Relaxed structures: I4/mmm Ca4As2O(001) on Pnma MgB4(101)

2 cells of Ca4As2O(001) on 1 of MgB4(101), with [010] along [010]; the film is strained by +1.5% and −3.4% in the plane and +0.7% along its normal. The learned potential PET-MAD placed the film on the substrate, for up to three pairs of terminations. DFT then relaxed up to 6 Å on each side of the interface, with the rest of the substrate held and the rest of the film rigid, and the same atoms of each slab alone.

The interface (12 As, 80 B, 24 Ca, 20 Mg and 6 O atoms), relaxed in r2SCAN+rVV10:
142
Lattice="4.3772 0 0 0 9.1951 0 0 0 57.6" pbc="T T F"
Mg 1.054 3.664 7.183
B 1.095 1.339 7.268
Mg 3.278 8.069 7.291
B 2.468 0.978 8
B 4.099 0.983 7.999
B 3.278 4.794 7.954
B 1.091 7.323 8.208
B 1.093 9.064 8.43
B 2.433 6.303 8.492
B 4.125 6.303 8.496
B 0.247 4.694 9.163
B 1.932 4.689 9.151
B 3.283 1.929 9.329
B 3.279 3.665 9.388
B 1.936 0.791 9.749
B 1.092 6.197 9.718
B 0.256 0.793 9.75
Mg 3.284 7.725 10.319
Mg 1.097 2.892 10.596
B 3.284 0.847 10.778
B 1.094 6.79 11.364
Mg 3.286 4.773 11.474
Mg 1.094 9.086 11.881
B 3.283 1.475 12.394
B 2.443 6.842 12.41
B 4.123 6.842 12.41
B 1.094 3.997 12.715
B 1.094 5.732 12.853
B 2.443 2.99 12.961
B 4.123 2.99 12.961
B 0.254 1.376 13.584
B 1.934 1.376 13.584
B 3.283 7.829 13.692
B 3.283 0.369 13.831
B 0.254 6.719 14.136
B 1.934 6.719 14.136
B 1.094 2.891 14.152
Mg 3.283 4.475 14.665
Mg 1.094 8.783 15.057
B 3.283 6.778 15.171
B 1.094 3.532 15.771
Mg 3.283 1.527 15.885
Mg 1.094 5.835 16.277
B 2.443 3.591 16.806
B 4.123 3.591 16.806
B 3.283 7.419 16.79
B 1.094 0.746 17.111
B 1.094 2.482 17.249
B 2.443 8.934 17.357
B 4.123 8.934 17.357
B 0.254 7.32 17.98
B 1.934 7.32 17.98
B 3.283 4.578 18.088
B 3.283 6.313 18.227
B 0.254 3.468 18.532
B 1.934 3.468 18.532
B 1.094 8.835 18.548
Mg 3.283 1.224 19.061
Mg 1.094 5.532 19.453
B 3.283 3.527 19.567
B 1.094 0.281 20.167
Mg 3.283 7.471 20.281
Mg 1.094 2.584 20.673
B 2.443 0.34 21.202
B 4.123 0.34 21.202
B 3.283 4.168 21.186
B 1.094 6.69 21.506
B 1.094 8.426 21.645
B 2.443 5.683 21.753
B 4.123 5.683 21.753
B 0.254 4.069 22.376
B 1.934 4.069 22.376
B 3.283 1.327 22.484
B 3.283 3.062 22.623
B 0.254 0.217 22.927
B 1.934 0.217 22.927
B 1.094 5.584 22.944
Mg 3.283 7.154 23.466
Mg 1.094 2.286 23.813
B 3.283 0.261 23.974
B 1.094 6.232 24.568
Mg 3.283 4.189 24.705
Mg 1.094 8.561 25.05
B 3.283 0.873 25.626
B 2.442 6.264 25.605
B 4.124 6.264 25.606
B 1.094 3.407 25.851
B 1.094 5.139 26.022
B 2.443 2.409 26.119
B 4.123 2.409 26.12
B 0.258 0.804 26.834
B 1.931 0.804 26.834
B 3.283 7.229 26.9
B 3.283 8.991 27.121
B 1.094 2.389 27.305
B 0.26 6.089 27.329
B 1.929 6.088 27.329
Mg 3.283 3.633 27.976
Mg 1.095 8.099 28.101
B 3.283 6.128 28.341
Ca 1.093 1.407 29.627
Ca 1.094 5.156 29.819
As 3.283 7.371 30.199
As 3.282 3.074 30.608
Ca 1.094 7.606 32.439
Ca 3.282 0.724 32.484
O 1.094 0.7 32.626
Ca 3.282 5.315 32.585
Ca 1.094 3.025 32.664
O 1.094 5.326 32.672
As 3.282 3.016 34.631
As 3.282 7.614 34.631
Ca 1.094 0.717 35.161
Ca 1.094 5.314 35.161
Ca 3.283 3.015 37.583
Ca 3.283 7.613 37.583
As 1.093 0.717 38.113
As 1.093 5.315 38.113
Ca 3.282 0.717 40.237
Ca 1.093 3.016 40.236
O 3.282 3.016 40.236
Ca 3.282 5.315 40.237
Ca 1.093 7.613 40.236
O 3.282 7.614 40.236
As 1.094 0.717 42.36
As 1.094 5.315 42.36
Ca 3.282 3.016 42.889
Ca 3.282 7.613 42.889
Ca 1.094 0.717 45.312
Ca 1.094 5.314 45.312
As 3.282 3.016 45.841
As 3.282 7.613 45.841
O 1.092 0.716 48.02
Ca 3.279 0.717 47.952
Ca 1.092 3.016 47.971
O 1.092 5.314 48.02
Ca 3.279 5.314 47.952
Ca 1.092 7.614 47.971
As 3.28 3.014 50.088
As 3.28 7.611 50.088
Ca 1.093 0.721 50.499
Ca 1.093 5.319 50.499

The strained slab of I4/mmm Ca4As2O(001) alone (12 As, 24 Ca and 6 O atoms), relaxed in r2SCAN+rVV10:
42
Lattice="4.3772 0 0 0 9.1951 0 0 0 33.6" pbc="T T F"
Ca 1.093 0.844 6.533
Ca 1.092 5.441 6.534
As 3.282 3.135 6.943
As 3.281 7.732 6.944
O 1.094 0.837 9.006
O 1.094 5.436 9.009
Ca 3.282 0.838 9.083
Ca 1.095 3.137 9.06
Ca 3.282 5.435 9.085
Ca 1.093 7.735 9.06
As 3.283 3.138 11.2
As 3.283 7.735 11.2
Ca 1.094 0.839 11.729
Ca 1.094 5.436 11.729
Ca 3.283 3.137 14.151
Ca 3.283 7.735 14.151
As 1.094 0.839 14.681
As 1.094 5.436 14.681
Ca 3.283 0.839 16.805
Ca 1.094 3.138 16.804
O 3.283 3.138 16.805
Ca 3.283 5.436 16.805
Ca 1.094 7.735 16.804
O 3.283 7.735 16.805
As 1.094 0.839 18.928
As 1.094 5.437 18.928
Ca 3.283 3.137 19.458
Ca 3.283 7.735 19.458
Ca 1.095 0.838 21.88
Ca 1.095 5.436 21.88
As 3.282 3.138 22.41
As 3.282 7.735 22.41
Ca 3.28 0.839 24.52
Ca 1.092 3.138 24.54
Ca 3.28 5.436 24.52
Ca 1.092 7.735 24.54
O 1.093 0.838 24.588
O 1.093 5.435 24.588
As 3.28 3.136 26.656
As 3.28 7.733 26.656
Ca 1.093 0.843 27.067
Ca 1.093 5.44 27.067
